Relaxed structures: P4/nmm BiOI(001) on I4/mmm Ba2ZrO4(001)

1 cell of BiOI(001) on 1 of Ba2ZrO4(001), with [010] along [010]; the film is strained by +4.7% and +4.7% in the plane and −4.7% along its normal. The learned potential PET-MAD placed the film on the substrate, for up to three pairs of terminations. DFT then relaxed up to 6 Å on each side of the interface, with the rest of the substrate held and the rest of the film rigid, and the same atoms of each slab alone.

The interface (6 Ba, 4 Bi, 4 I, 16 O and 3 Zr atoms), relaxed in r2SCAN+rVV10:
33
Lattice="4.1816 0 0 0 4.1816 0 0 0 50.4" pbc="T T F"
O 4.17 0.004 7.469
Ba 2.094 2.093 7.588
Zr 4.179 0.002 9.534
O 4.175 2.093 9.539
O 2.086 4.179 9.537
Ba 2.088 2.091 11.542
O 4.176 0.008 11.684
O 2.091 2.091 14.147
Ba 0 0 14.283
O 2.091 0 16.266
O 0 2.091 16.266
Zr 2.091 2.091 16.266
Ba 0 0 18.248
O 2.091 2.091 18.384
O 0.011 0 20.857
Ba 2.091 2.088 20.998
O 0.005 2.089 22.994
Zr 0 4.178 23.004
O 2.096 4.179 22.997
Ba 2.068 2.082 24.974
O 0.03 0.004 25.061
I 4.125 2.111 28.269
Bi 2.05 0.019 30.073
O 4.13 0.019 31.194
O 2.043 2.111 31.19
Bi 4.132 2.109 32.333
I 2.044 0.02 34.092
I 4.137 2.112 37.085
Bi 2.041 0.019 38.846
O 4.136 0.021 39.984
O 2.049 2.108 39.981
Bi 4.122 2.103 41.117
I 2.06 0.028 42.892

The strained slab of P4/nmm BiOI(001) alone (4 Bi, 4 I and 4 O atoms), relaxed in r2SCAN+rVV10:
12
Lattice="4.1816 0 0 0 4.1816 0 0 0 28" pbc="T T F"
I 0.062 2.082 6.688
Bi 1.974 0.036 8.478
O 4.165 0.014 9.615
O 2.051 2.099 9.613
Bi 4.133 2.108 10.753
I 2.045 0.02 12.512
I 4.138 2.112 15.505
Bi 2.043 0.018 17.267
O 4.137 0.02 18.404
O 2.05 2.108 18.401
Bi 4.123 2.103 19.537
I 2.062 0.027 21.312
